Relaxed structures: I41md NbP(103) on C2/m In2Si2O7(110)

2 cells of NbP(103) on 2 of In2Si2O7(110), with [010] along [1-12]; the film is strained by +3.9% and −3.5% in the plane and +0.0% along its normal. The learned potential PET-MAD placed the film on the substrate, for up to three pairs of terminations. DFT then relaxed up to 6 Å on each side of the interface, with the rest of the substrate held and the rest of the film rigid, and the same atoms of each slab alone.

The strained slab of I41md NbP(103) alone (20 Nb and 20 P atoms), relaxed in r2SCAN+rVV10:
40
Lattice="3.9699 5.3919 0 -5.4384 5.3919 0 0 0 24" pbc="T T F"
P -0.998 3.416 6.522
P 0.987 6.112 6.521
P -3.61 6.854 7.085
P -1.625 9.55 7.085
Nb -1.376 5.705 7.258
Nb 0.609 8.401 7.258
Nb -0.662 1.169 7.671
Nb 1.323 3.865 7.671
P -2.705 4.546 9.068
P -0.72 7.242 9.068
P 0.003 2.729 9.571
P 1.988 5.425 9.571
Nb -3.244 6.887 9.615
Nb -1.259 9.583 9.615
Nb -0.51 5.087 10.242
Nb 1.475 7.783 10.242
P -4.559 5.736 11.493
P -2.574 8.432 11.493
Nb 0.368 2.676 12.115
P -1.821 3.959 12.112
Nb 2.353 5.372 12.115
P 0.164 6.655 12.112
Nb -2.354 6.295 12.744
Nb -0.369 8.991 12.744
P -0.925 1.53 13.99
P 1.059 4.226 13.99
Nb -1.464 3.878 14.645
P -3.686 5.161 14.585
Nb 0.521 6.574 14.645
P -1.701 7.857 14.585
Nb 1.216 2.1 15.332
Nb 3.201 4.796 15.332
P -0.841 5.478 16.589
P 1.144 8.174 16.589
Nb -3.268 5.109 16.954
Nb -1.283 7.805 16.954
Nb -0.501 3.21 17.349
Nb 1.484 5.906 17.349
P 0.032 0.769 17.439
P 2.017 3.465 17.439
